Relaxed point defects in CaGeO3 (I41/a)

Each is one defect in a periodic cell, named by the atoms that it adds and removes. Nearby atoms may have rearranged, and its site needn't be the most stable one. Unless it was free, the lattice is the bulk crystal's, which may come from another functional.

Fe in place of one Ge atom (Ca16FeGe15O48, charge -2, atomic moments summing to 3.8 μB), loosely relaxed in r2SCAN:
80
Lattice="6.2594 -6.2594 6.1809 6.2594 6.2594 6.1809 -6.2594 -6.2594 6.1809" pbc="T T T"
O -0.351 -0.846 2.071
Ca 1.569 0.039 3.054
O 1.307 -2.63 3.51
O 3.602 1.007 3.714
Ge 0.001 -3.13 4.635
O 3.681 -2.631 4.872
O 1.768 -0.4 5.425
O 0.502 -4.435 5.762
O -0.5 -1.824 5.761
O 5.37 2.104 5.777
Ge -2.948 -4.694 6.123
Ge 2.951 -1.566 6.122
Ca 3.169 -4.698 6.217
Ge 0.041 0.038 6.153
Ca 6.228 0.014 6.161
Ca 3.076 1.578 6.172
O 5.429 -4.202 6.584
O 1.733 -6.571 6.858
O -4.093 -5.798 6.855
O 4.095 -0.461 6.855
O -2.284 -3.482 7.2
O 2.285 -2.778 7.2
O 3.701 3.672 7.556
Ge 6.26 -3.13 7.725
Ca 6.26 3.129 7.703
Ca 0.001 -3.129 7.751
O -0.543 -5.689 7.895
O 0.546 -0.571 7.895
O 6.611 0.844 8.252
O -2.82 -7.657 8.594
O 3.592 -5.295 8.597
O 2.823 1.396 8.596
O 7.331 -3.961 8.866
O 5.189 -2.3 8.868
O 1.389 -8.769 8.986
Ge -1.594 -6.44 9.164
Ca 4.692 -0.041 9.235
Ge 1.596 0.18 9.165
Ge 3.093 -9.349 9.3
Ge 4.697 -6.44 9.33
Ca 1.552 -6.315 9.28
Ca 3.115 -3.163 9.29
Ca 9.405 -3.098 9.29
Ge 7.824 0.179 9.33
O 1.026 -4.022 9.674
O -1.025 -2.238 9.675
O 4.954 2.63 9.691
O 2.659 -1.008 9.896
O 3.529 -7.621 10.025
O 8.99 1.361 10.026
O -0.407 -7.081 10.272
O 5.76 -5.709 10.58
O 6.759 -0.551 10.579
Ca 0 -9.39 10.786
Ge 0.001 -3.13 10.816
Ca 6.26 -3.131 10.846
O 2.581 -9.888 11.054
O 3.951 -3.539 11.359
O 8.569 -2.723 11.359
O 4.493 0.4 11.606
O 2.124 -5.789 11.737
O 10.396 -0.472 11.738
O 0.891 -2.106 11.959
Ca 0.033 -0.016 12.343
Ge 6.219 -0.038 12.333
Ca 3.091 -7.822 12.397
Ca 3.185 -1.579 12.352
Ge 3.311 -4.726 12.468
Ge 9.209 -1.536 12.468
O 6.883 -4.518 12.648
O 5.636 -1.742 12.646
O 0.831 -8.318 12.765
O 4.527 -5.951 13.039
O 2.559 -3.675 13.738
Fe 6.262 -3.127 13.907
O 2.669 -7.225 14.778
O 4.872 -3.753 15.165
Ca 4.709 -6.204 15.461
Ge 3.168 -3.171 15.48
O 6.669 -5.439 16.454

Fe in place of one Ge atom (Ca16FeGe15O48, atomic moments summing to 3.9 μB), loosely relaxed in r2SCAN:
80
Lattice="6.2594 -6.2594 6.1809 6.2594 6.2594 6.1809 -6.2594 -6.2594 6.1809" pbc="T T T"
O -0.365 -0.842 2.111
Ca 1.564 0.022 3.061
O 1.3 -2.632 3.499
O 3.594 0.987 3.739
Ge -0.011 -3.174 4.606
O 3.686 -2.615 4.817
O 1.739 -0.35 5.46
O 0.544 -4.464 5.734
O -0.562 -1.913 5.709
O 5.396 2.086 5.763
Ge -2.951 -4.716 6.093
Ge 2.947 -1.558 6.095
Ca 3.141 1.575 6.149
Ca 3.162 -4.691 6.205
Fe 0.001 0 6.177
O 5.403 -4.178 6.585
O -4.12 -5.791 6.821
O 4.108 -0.473 6.823
O 1.741 -6.592 6.887
O -2.3 -3.513 7.178
O 2.281 -2.764 7.169
O 3.686 3.66 7.543
Ca -0.006 -3.139 7.718
Ge 6.261 -3.134 7.735
Ca 6.262 3.123 7.686
O -0.527 -5.69 7.905
O 0.548 -0.541 7.867
O 6.641 0.839 8.276
O -2.812 -7.643 8.572
O 3.611 -5.276 8.635
O 2.801 1.398 8.557
O 1.31 -8.828 8.882
O 7.292 -4.003 8.89
O 5.213 -2.271 8.874
Ge -1.586 -6.434 9.182
Ca 4.704 -0.032 9.23
Ge 1.591 0.199 9.179
Ca 1.557 -6.228 9.304
Ca -3.129 -3.13 9.267
Ca 3.13 -3.13 9.268
Ge 3.131 3.13 9.268
Ge 4.671 -6.459 9.356
Ge 7.847 0.174 9.353
O -1.031 -2.257 9.646
O 1.047 -3.99 9.661
O 4.951 2.569 9.653
O 2.65 -0.984 9.901
O 3.461 -7.657 9.978
O 9.073 1.383 9.963
O -0.38 -7.098 10.259
O 6.788 -0.569 10.63
O 5.714 -5.718 10.668
Ca -0.001 -9.382 10.85
Ge 0 -3.126 10.801
Ca 6.267 -3.121 10.817
O 2.575 -9.92 10.993
O 3.981 -3.496 11.366
O 8.561 -2.746 11.357
O 4.52 0.333 11.648
O 2.153 -5.787 11.713
O 10.382 -0.469 11.714
O 0.858 -2.082 11.95
Ca 3.099 -1.568 12.33
Ca 3.119 -7.835 12.387
Ca 0.001 -6.26 12.358
Ge 3.314 -4.701 12.441
Ge 9.213 -1.543 12.442
Ca 0.001 0 12.358
Ge 6.26 0 12.358
O 0.865 -8.346 12.772
O 6.824 -4.346 12.826
O 5.717 -1.795 12.801
O 4.522 -5.91 13.075
O 2.575 -3.645 13.719
Ge 6.272 -3.085 13.928
O 2.667 -7.247 14.796
O 4.962 -3.627 15.036
Ge 3.131 -3.13 15.449
Ca 4.697 -6.281 15.474
O 6.626 -5.417 16.424

Fe in place of one Ge atom (Ca16FeGe15O48, charge -4, atomic moments summing to 3.8 μB), loosely relaxed in r2SCAN:
80
Lattice="6.2594 -6.2594 6.1809 6.2594 6.2594 6.1809 -6.2594 -6.2594 6.1809" pbc="T T T"
O -0.403 -0.827 2.057
Ca 1.577 -0.056 3.055
O 1.482 -2.449 3.236
O 3.583 0.983 3.763
Ge 0.027 -3.127 4.638
O 3.691 -2.601 4.854
O 1.742 -0.4 5.454
O 5.401 2.072 5.772
O 0.638 -4.593 5.997
O -0.653 -1.683 5.985
Ge -2.959 -4.714 6.107
Ge 2.957 -1.55 6.101
Ca 6.252 -6.258 6.19
Ca 3.071 -4.703 6.203
Ca 6.266 0.001 6.196
Ca 3.062 1.562 6.164
O 5.387 -4.177 6.593
O -4.12 -5.811 6.839
O 4.114 -0.453 6.839
O 1.775 -6.693 6.929
O -2.303 -3.529 7.214
O 2.299 -2.736 7.206
O 3.683 3.629 7.48
Ca -0.002 -3.135 7.727
Ge 6.257 -3.129 7.727
Ca 6.255 3.134 7.733
O -0.493 -5.708 7.985
O 0.502 -0.554 7.975
O 6.651 0.835 8.246
O -2.672 -7.616 8.51
O 2.7 1.359 8.528
O 3.579 -5.271 8.616
O 7.308 -3.998 8.858
O 5.211 -2.258 8.86
O 1.388 -8.786 9.006
Ge -1.557 -6.425 9.221
Ge 1.563 0.167 9.214
Ge 4.675 -6.432 9.347
Ca 1.565 -6.323 9.292
Ca -3.132 -3.134 9.263
Ca 3.13 -3.122 9.257
Ca 4.688 0.056 9.254
Ge 7.839 0.178 9.35
O 4.801 2.491 9.491
O 1.059 -3.984 9.686
O -1.059 -2.273 9.684
O 2.676 -0.984 9.94
O 3.521 -7.643 9.997
O 8.988 1.395 9.994
O -0.379 -7.082 10.335
O 5.736 -5.706 10.59
O 6.783 -0.558 10.592
Ca -0.002 -9.388 10.799
Ge -0.001 -3.129 10.82
Ca 6.261 -3.132 10.834
O 2.564 -9.916 11.048
O 3.959 -3.517 11.297
O 8.567 -2.75 11.309
O 4.512 0.389 11.645
O 2.147 -5.812 11.687
O 10.371 -0.454 11.688
O 0.855 -2.071 11.954
Ca 3.195 -1.571 12.343
Ca 3.181 -7.822 12.388
Ge 6.249 -6.233 12.383
Ge 3.304 -4.701 12.406
Ge 9.224 -1.569 12.42
Ge 6.269 -0.041 12.393
O 6.862 -4.524 12.627
O 5.66 -1.748 12.628
O 0.868 -8.34 12.775
O 4.49 -5.836 13.103
O 2.59 -3.641 13.645
Fe 6.266 -3.137 13.907
O 2.676 -7.243 14.798
O 4.875 -3.739 15.183
Ge 3.173 -3.112 15.413
Ge 9.354 -3.14 15.434
Ca 4.694 -6.192 15.468
O 6.641 -5.437 16.507

Fe in place of one Ge atom (Ca16FeGe15O48, charge -1, atomic moments summing to 4.8 μB), relaxed in r2SCAN:
80
Lattice="6.2594 -6.2594 6.1809 6.2594 6.2594 6.1809 -6.2594 -6.2594 6.1809" pbc="T T T"
O -0.36 -0.843 2.085
Ca 1.566 0.04 3.054
O 1.303 -2.62 3.512
O 3.607 0.998 3.725
Ge 0.001 -3.13 4.636
O 3.684 -2.621 4.843
O 1.757 -0.366 5.448
O 0.51 -4.432 5.759
O -0.508 -1.827 5.759
O 5.384 2.095 5.779
Ge -2.948 -4.701 6.107
Ge 2.949 -1.559 6.106
Ca 3.17 -4.695 6.217
Ge 0.024 0.016 6.165
Ca 6.244 0.008 6.168
Ca 3.126 1.569 6.162
O 5.418 -4.191 6.581
O -4.106 -5.788 6.839
O 4.108 -0.472 6.839
O 1.739 -6.572 6.868
O -2.287 -3.49 7.185
O 2.288 -2.77 7.185
O 3.699 3.666 7.552
Ca 0.001 -3.129 7.749
Ge 6.26 -3.13 7.725
Ca 6.26 3.129 7.704
O -0.535 -5.692 7.9
O 0.538 -0.568 7.899
O 6.62 0.841 8.267
O -2.817 -7.651 8.583
O 3.601 -5.283 8.614
O 2.82 1.39 8.583
O 1.364 -8.836 8.909
O 7.32 -3.971 8.87
O 5.2 -2.289 8.871
Ge -1.588 -6.442 9.173
Ca 4.695 -0.04 9.236
Ge 1.59 0.182 9.174
Ge 3.114 -9.367 9.287
Ge 4.69 -6.442 9.345
Ca 1.56 -6.265 9.289
Ca 3.122 -3.147 9.283
Ca 9.398 -3.114 9.283
Ge 7.83 0.182 9.345
O 1.035 -4.006 9.672
O -1.034 -2.254 9.674
O 4.958 2.619 9.694
O 2.654 -0.999 9.906
O 3.496 -7.634 10.004
O 9.023 1.374 10.004
O -0.384 -7.096 10.259
O 5.751 -5.707 10.608
O 6.768 -0.554 10.608
Ca 0.001 -9.39 10.809
Ge 0.001 -3.13 10.816
Ca 6.26 -3.13 10.824
O 2.577 -9.899 11.025
O 3.966 -3.516 11.373
O 8.555 -2.746 11.373
O 4.504 0.365 11.63
O 2.133 -5.784 11.725
O 10.387 -0.476 11.725
O 0.877 -2.096 11.961
Ca 3.135 -1.571 12.342
Ca 0.017 -0.009 12.349
Ge 6.237 -0.017 12.347
Ca 3.09 -7.825 12.397
Ge 3.313 -4.72 12.459
Ge 9.208 -1.541 12.459
O 6.815 -4.493 12.723
O 5.705 -1.768 12.723
O 0.843 -8.329 12.762
O 4.522 -5.948 13.049
O 2.561 -3.669 13.734
Fe 6.26 -3.131 13.907
O 2.659 -7.236 14.795
O 4.897 -3.684 15.091
Ca 4.701 -6.255 15.47
Ge 3.147 -3.153 15.467
O 6.645 -5.424 16.44

Fe in place of one Ge atom (Ca16FeGe15O48, charge +1, atomic moments summing to 2.8 μB), relaxed in r2SCAN:
80
Lattice="6.2594 -6.2594 6.1809 6.2594 6.2594 6.1809 -6.2594 -6.2594 6.1809" pbc="T T T"
O -0.366 -0.837 2.096
Ca 1.566 -0.03 3.078
O 1.304 -2.601 3.521
O 3.581 0.991 3.723
Ge 0 -3.129 4.636
O 3.693 -2.63 4.828
O 1.751 -0.334 5.485
O 0.527 -4.433 5.752
O -0.528 -1.825 5.752
O 5.4 2.081 5.779
Ge -2.959 -4.704 6.105
Ge 2.957 -1.553 6.105
Ge -0.011 -6.261 6.182
Ca 3.098 -4.696 6.195
Ge 0.01 0.003 6.181
Ca 6.248 0.019 6.175
Ca 3.162 1.57 6.158
O 5.449 -4.111 6.584
O 1.73 -6.587 6.873
O -4.127 -5.768 6.854
O 4.126 -0.489 6.854
O -2.293 -3.493 7.177
O 2.291 -2.763 7.177
O 3.687 3.656 7.545
Fe 6.258 -3.128 7.727
Ca 6.258 3.131 7.702
Ca -0.001 -3.128 7.753
O -0.526 -5.701 7.909
O 0.526 -0.556 7.908
O 6.623 0.839 8.278
O -2.802 -7.657 8.58
O 3.62 -5.262 8.601
O 2.802 1.399 8.581
O 1.299 -8.856 8.844
O 7.241 -3.939 8.868
O 5.277 -2.318 8.87
Ge -1.588 -6.435 9.187
Ge 1.587 0.177 9.186
Ge 3.127 -9.378 9.272
Ge 4.684 -6.431 9.349
Ca 1.56 -6.226 9.297
Ca -3.111 -3.118 9.28
Ca 3.11 -3.14 9.28
Ca 4.692 0.031 9.261
Ge 7.833 0.173 9.35
Ge 9.391 3.12 9.272
O 1.049 -3.988 9.675
O -1.05 -2.269 9.677
O 4.954 2.603 9.703
O 2.677 -0.989 9.905
O 3.463 -7.637 9.968
O 9.053 1.38 9.969
O -0.379 -7.098 10.266
O 5.76 -5.696 10.625
O 6.757 -0.563 10.626
Ca 0 -9.388 10.795
Ge 0 -3.129 10.818
Ca 6.259 -3.129 10.84
O 2.566 -9.887 11.01
O 3.969 -3.508 11.369
O 8.549 -2.751 11.37
O 2.139 -5.806 11.73
O 10.378 -0.452 11.73
O 4.508 0.336 11.667
O 0.859 -2.079 11.96
Ca 3.097 -1.568 12.338
Ca 3.159 -7.821 12.375
Ge 3.306 -4.717 12.449
Ge 9.212 -1.542 12.449
Ca 0.01 -0.018 12.355
O 0.81 -8.407 12.765
O 6.791 -4.429 12.79
O 5.726 -1.83 12.791
O 4.528 -5.931 13.055
O 2.572 -3.656 13.727
Ge 6.259 -3.129 13.908
O 2.637 -7.255 14.783
O 4.96 -3.662 15.025
Ca 4.698 -6.291 15.478
O 6.638 -5.419 16.446

Fe in place of one Ge atom (Ca16FeGe15O48, charge +2, atomic moments summing to 3.8 μB), loosely relaxed in r2SCAN:
80
Lattice="6.2594 -6.2594 6.1809 6.2594 6.2594 6.1809 -6.2594 -6.2594 6.1809" pbc="T T T"
O -0.359 -0.836 2.118
Ca 1.58 0.014 3.045
O 1.308 -2.588 3.512
O 3.618 0.979 3.76
Ge 0.015 -3.127 4.624
O 3.688 -2.612 4.814
O 1.71 -0.344 5.471
O 0.522 -4.421 5.747
O -0.512 -1.8 5.759
O 5.402 2.102 5.76
Ge -2.941 -4.712 6.085
Ge 2.949 -1.564 6.097
Ca 3.141 -4.694 6.192
Fe 0.001 0 6.177
Ca 3.156 1.574 6.156
O 5.402 -4.169 6.579
O -4.116 -5.772 6.833
O 4.103 -0.472 6.817
O 1.74 -6.579 6.878
O -2.272 -3.49 7.147
O 2.27 -2.759 7.17
O 3.7 3.663 7.549
Ca 0 -3.161 7.733
Ge 6.256 -3.14 7.744
Ca 6.255 3.129 7.719
O -0.524 -5.701 7.903
O 0.558 -0.527 7.852
O 6.62 0.852 8.279
O -2.794 -7.651 8.569
O 3.626 -5.268 8.618
O 2.819 1.393 8.558
O 1.303 -8.881 8.828
O 7.289 -4.006 8.891
O 5.214 -2.264 8.868
Ge -1.571 -6.449 9.185
Ge 1.601 0.207 9.188
Ge 4.661 -6.467 9.348
Ca 1.557 -6.237 9.285
Ca -3.13 -3.131 9.268
Ca 3.131 -3.129 9.268
Ca 4.704 -0.024 9.251
Ge 3.131 3.13 9.268
Ge 7.832 0.19 9.351
O -1.03 -2.253 9.643
O 1.048 -3.996 9.666
O 4.959 2.621 9.707
O 2.636 -0.991 9.917
O 3.443 -7.653 9.977
O 9.054 1.391 9.967
O -0.359 -7.112 10.257
O 6.785 -0.559 10.634
O 5.704 -5.732 10.684
Ca 0.006 -9.388 10.814
Ge 0.005 -3.12 10.79
Ca 6.261 -3.098 10.801
O 2.562 -9.923 10.986
O 3.991 -3.5 11.367
O 8.533 -2.77 11.388
O 2.158 -5.787 11.719
O 10.377 -0.488 11.703
O 4.521 0.319 11.657
O 0.858 -2.093 11.955
Ca 3.118 -1.566 12.342
Ca 3.107 -7.833 12.378
Ca 0 -6.257 12.358
Ge 3.312 -4.695 12.439
Ca 0.002 -0.002 12.358
Ge 6.26 0 12.359
Ge 9.202 -1.548 12.451
O 0.859 -8.359 12.775
O 6.774 -4.459 12.776
O 5.739 -1.839 12.788
O 4.552 -5.915 13.064
O 2.573 -3.647 13.722
Ge 6.246 -3.133 13.911
O 2.642 -7.239 14.775
O 4.952 -3.671 15.023
Ge 3.131 -3.13 15.449
Ca 4.681 -6.272 15.49
O 6.62 -5.424 16.418

N in place of one O atom (Ca16Ge16NO47, charge +1), loosely relaxed in r2SCAN:
80
Lattice="6.2594 -6.2594 6.1809 6.2594 6.2594 6.1809 -6.2594 -6.2594 6.1809" pbc="T T T"
O -0.389 -0.888 2.079
Ca 1.557 0.012 3.044
O 1.319 -2.62 3.523
O 3.581 1.023 3.753
Ge -0.01 -3.148 4.602
O -3.647 -3.683 4.803
O 3.709 -2.609 4.826
O 1.752 -0.332 5.461
O 0.509 -4.476 5.688
O -0.522 -1.844 5.734
O 5.414 2.051 5.821
Ge -2.899 -4.748 6.068
Ge 2.943 -1.558 6.086
Ca 3.195 1.51 6.143
Ge 0.015 -6.301 6.232
Ca 3.188 -4.624 6.199
Ge 0.021 -0.016 6.162
Ca 6.285 -0.031 6.25
O 5.422 -4.191 6.581
O -4.072 -5.8 6.821
O 4.105 -0.474 6.826
O 1.74 -6.447 7.074
O -2.277 -3.52 7.15
O 2.252 -2.751 7.155
Ca -0.02 -3.162 7.741
Ge 6.257 -3.142 7.733
Ca 6.346 3.095 7.705
O -0.588 -5.688 7.905
O 0.529 -0.547 7.895
O 6.646 0.78 8.428
O 2.812 1.375 8.545
O -2.806 -7.649 8.601
O 3.633 -5.247 8.652
O 5.173 -2.289 8.848
O 1.3 -8.885 8.876
O 7.286 -3.994 8.908
Ge -1.598 -6.425 9.216
Ca 4.659 -0.067 9.199
Ge 1.585 0.181 9.185
Ge 4.686 -6.449 9.34
Ca 3.076 -3.123 9.26
Ge 3.111 3.107 9.254
Ca 1.557 -6.189 9.398
Ge 7.954 0.125 9.384
O 4.952 2.639 9.615
O 1.013 -3.983 9.675
O -1.102 -2.297 9.712
O 3.444 -7.664 9.902
O 2.646 -0.987 9.922
O 9.139 1.389 9.966
O -0.388 -7.075 10.298
O 5.747 -5.72 10.624
Ca -0.001 -9.385 10.849
Ca 6.085 -3.244 10.768
Ge -0.026 -3.144 10.836
N 7.143 -0.846 10.8
O 8.044 -1.954 11.205
O 3.91 -3.514 11.364
O 4.578 0.285 11.602
O 2.142 -5.811 11.742
O 10.382 -0.425 11.741
O 0.856 -2.097 11.961
Ca 3.102 -1.584 12.344
Ca 3.131 -7.847 12.358
Ca 0.033 -0.002 12.354
Ge 3.304 -4.728 12.464
Ge 9.171 -1.343 12.561
O 6.864 -4.402 12.736
O 0.889 -8.368 12.783
O 5.717 -1.85 12.838
O 4.563 -5.906 13.044
O 9.768 -2.676 13.56
O 2.571 -3.663 13.736
Ge 6.284 -3.154 13.913
O 2.756 -7.234 14.714
O 4.977 -3.672 15.017
Ca 3.097 -9.376 15.376
Ca 4.746 -6.287 15.456
Ge 3.154 -3.138 15.458
O 6.646 -5.406 16.439

N in place of one O atom (Ca16Ge16NO47, charge +3, atomic moments summing to 1.5 μB), loosely relaxed in r2SCAN:
80
Lattice="6.2594 -6.2594 6.1809 6.2594 6.2594 6.1809 -6.2594 -6.2594 6.1809" pbc="T T T"
O -0.348 -0.796 2.088
Ca 1.619 -0.069 3.071
O 1.337 -2.549 3.404
O -1.332 -3.542 3.499
O 3.638 0.941 3.759
Ge 0.002 -2.955 4.511
O 3.681 -2.646 4.793
O 0.667 -4.478 5.243
O 1.748 -0.357 5.491
O -0.488 -1.84 5.784
O 5.36 2.122 5.77
Ge -2.932 -4.707 6.074
Ge 2.958 -1.58 6.094
Ca -6.213 -6.23 6.169
Ca 3.248 -4.681 6.234
Ge 0.032 0.002 6.222
Ca 6.26 0.152 6.197
Ca 3.147 1.556 6.155
O 5.554 -4.011 6.505
O 1.737 -6.573 6.843
O -4.09 -5.764 6.833
O 4.163 -0.54 6.826
O -2.261 -3.485 7.137
O 2.263 -2.808 7.139
O 3.671 3.654 7.502
Ca 6.189 3.213 7.646
Ca -0.002 -3.139 7.754
O -0.484 -5.719 7.901
O 0.537 -0.578 7.929
Ge 6.146 -3.29 7.95
O 6.572 0.94 8.406
O -2.711 -7.66 8.547
O 3.686 -5.179 8.564
O 2.81 1.397 8.582
O 1.302 -8.85 8.825
O 7.278 -4.112 8.972
O 5.14 -2.331 8.974
Ge -1.527 -6.463 9.219
Ca 4.626 -0.094 9.206
Ge 1.585 0.192 9.194
Ge 4.7 -6.382 9.323
Ca 1.591 -6.193 9.287
Ca -3.11 -3.267 9.262
Ca 3.025 -3.125 9.325
O -1.118 -2.265 9.622
O 0.973 -4 9.681
O 3.449 -7.59 9.867
O 2.638 -0.975 9.945
Ge 7.443 0.77 9.895
O 9.128 1.311 9.879
O -0.308 -7.091 10.315
O 5.707 -5.738 10.688
O 6.759 -0.672 10.687
Ca 0.017 -9.373 10.751
Ge -0.06 -3.09 10.794
Ca 6.237 -3.208 10.876
O 2.565 -9.839 11.008
O 8.559 -2.752 11.321
O 3.951 -3.554 11.38
O 10.405 -0.453 11.713
O 4.563 0.337 11.664
O 2.168 -5.872 11.751
O 0.821 -2.047 11.916
Ca 3.406 -7.838 12.133
Ca 3.068 -1.59 12.32
Ge 9.22 -1.544 12.399
Ge 6.21 -0.191 12.434
Ge 3.305 -4.747 12.476
O 6.82 -4.466 12.81
O 5.694 -1.921 12.818
O 4.517 -5.97 13.13
N 1.196 -8.096 13.491
O 2.577 -3.643 13.715
Ge 6.276 -3.192 13.929
O 2.019 -7.635 14.313
O 4.979 -3.699 15.043
Ge 3.181 -3.12 15.402
Ge 9.378 -3.104 15.403
Ca 4.737 -6.277 15.519
O 6.631 -5.379 16.431

N in place of one O atom (Ca16Ge16NO47, charge +2, atomic moments summing to 0.8 μB), loosely relaxed in r2SCAN:
80
Lattice="6.2594 -6.2594 6.1809 6.2594 6.2594 6.1809 -6.2594 -6.2594 6.1809" pbc="T T T"
O -0.358 -0.815 2.046
Ca 1.524 -0.059 3.172
O 1.288 -2.598 3.512
O 3.548 0.997 3.745
Ge -0.014 -3.149 4.616
O 3.684 -2.574 4.794
O 1.747 -0.342 5.525
O 0.456 -4.49 5.711
O -0.537 -1.867 5.752
O 5.448 1.988 5.783
Ge -2.959 -4.602 6.052
Ge 2.946 -1.576 6.118
Ca 3.194 1.547 6.121
Ca 3.149 -4.722 6.199
Ge -0.013 -0.059 6.203
Ge -0.081 -6.296 6.268
Ca 6.272 -0.147 6.254
O 5.419 -4.303 6.524
O -4.449 -5.271 6.817
O 1.688 -6.591 6.883
O 4.12 -0.565 6.944
O 2.266 -2.812 7.145
O -2.314 -3.466 7.196
Ge 6.891 -3.804 7.319
O 3.688 3.667 7.504
Ca 6.285 3.123 7.675
Ca -0.023 -3.152 7.753
O -0.564 -5.693 7.944
O 0.492 -0.631 7.909
O 6.614 0.878 8.275
O -2.853 -7.607 8.528
O 2.714 1.44 8.501
O 3.62 -5.229 8.615
O 1.276 -8.814 8.825
O 7.199 -4.001 9.005
Ge 1.552 0.179 9.14
Ge -3.14 -9.367 9.25
Ge -1.624 -6.432 9.221
Ca 3.098 -3.109 9.234
Ca 4.568 0.267 9.201
Ge 4.68 -6.43 9.303
Ca 1.549 -6.223 9.326
Ca 9.36 -3.085 9.323
Ge 7.895 0.234 9.263
O 1.086 -3.99 9.637
O -1.053 -2.312 9.715
O 4.936 2.617 9.663
O 3.458 -7.624 9.92
O 5.938 -1.401 9.919
O 2.685 -0.953 9.861
O 9.073 1.419 9.95
O -0.409 -7.095 10.284
O 5.74 -5.774 10.642
N 6.728 -0.561 10.607
Ca -0.093 -9.38 10.769
Ge 0.013 -3.211 10.81
O 2.587 -9.882 10.919
Ca 6.204 -3.424 10.906
O 3.923 -3.545 11.32
O 8.431 -2.788 11.396
O 10.258 -0.51 11.633
O 2.1 -5.816 11.728
O 4.379 0.314 11.75
O 0.907 -2.148 11.927
Ca -0.128 -0.186 12.211
Ca 3.166 -7.802 12.332
Ca 3.122 -1.632 12.281
Ge 3.274 -4.738 12.433
Ge 9.127 -1.569 12.435
O 0.987 -8.538 12.72
O 5.674 -1.867 12.786
O 6.765 -4.491 12.864
O 4.508 -5.934 13.046
O 2.569 -3.649 13.705
Ge 6.243 -3.138 13.915
O 2.666 -7.23 14.733
O 4.926 -3.633 15.016
Ca 4.695 -6.311 15.437
Ge 9.354 -3.077 15.39
O 6.613 -5.418 16.401

N in place of one O atom (Ca16Ge16NO47, atomic moments summing to 0.7 μB), loosely relaxed in r2SCAN:
80
Lattice="6.2594 -6.2594 6.1809 6.2594 6.2594 6.1809 -6.2594 -6.2594 6.1809" pbc="T T T"
O -0.37 -0.85 2.099
Ca 1.561 0.037 3.052
O 1.306 -2.611 3.518
O 3.602 1.001 3.731
Ge 0.001 -3.13 4.635
O 3.693 -2.596 4.819
O 1.738 -0.322 5.47
O 0.518 -4.423 5.758
O -0.524 -1.823 5.75
O 5.397 2.08 5.792
Ge -2.936 -4.717 6.083
Ge 2.943 -1.543 6.091
Ca 3.151 1.586 6.132
Ge 0.002 -6.272 6.202
Ca 3.168 -4.683 6.211
Ge 0.001 0 6.175
Ca 6.261 -0.002 6.191
O 5.409 -4.191 6.564
O -4.104 -5.788 6.82
O 4.106 -0.457 6.818
O 1.753 -6.583 6.924
O -2.285 -3.505 7.162
O 2.279 -2.752 7.164
O 3.687 3.639 7.538
Ca -0.009 -3.13 7.749
Ge 6.248 -3.14 7.717
Ca 6.269 3.124 7.709
O -0.534 -5.698 7.908
O 0.522 -0.557 7.901
O 6.629 0.827 8.324
O -2.806 -7.647 8.576
O 3.609 -5.271 8.629
O 2.803 1.388 8.562
O 5.17 -2.299 8.841
O 1.308 -8.873 8.85
O 7.296 -3.986 8.869
Ge -1.586 -6.438 9.191
Ca 4.658 -0.064 9.182
Ge 1.579 0.183 9.18
Ge -3.12 -9.389 9.274
Ca 1.561 -6.227 9.315
Ca 3.102 -3.14 9.272
Ca 9.376 -3.115 9.26
Ge 3.133 3.127 9.271
Ge 4.68 -6.443 9.353
Ge 7.89 0.17 9.355
O 1.027 -3.999 9.672
O -1.054 -2.273 9.68
O 4.959 2.614 9.692
O 2.644 -0.994 9.908
O 3.456 -7.649 9.968
O 9.101 1.398 9.968
O -0.374 -7.097 10.265
O 5.737 -5.701 10.631
N 6.825 -0.645 10.657
Ca 0.006 -9.388 10.84
Ca 6.215 -3.161 10.785
Ge -0.009 -3.135 10.821
O 2.576 -9.915 10.994
O 3.957 -3.504 11.37
O 8.504 -2.697 11.364
O 4.529 0.323 11.631
O 2.138 -5.786 11.723
O 10.379 -0.47 11.722
O 0.862 -2.094 11.962
Ca 3.103 -1.571 12.333
Ca 3.1 -7.829 12.39
Ca 0.009 -0.008 12.355
Ge 3.307 -4.713 12.452
Ge 9.214 -1.534 12.468
O 0.855 -8.344 12.766
O 6.793 -4.434 12.785
O 5.716 -1.842 12.823
O 4.527 -5.924 13.056
O 2.572 -3.653 13.73
Ge 6.265 -3.14 13.915
O 2.705 -7.23 14.756
O 4.966 -3.658 15.035
Ca 4.717 -6.288 15.477
O 6.639 -5.411 16.439
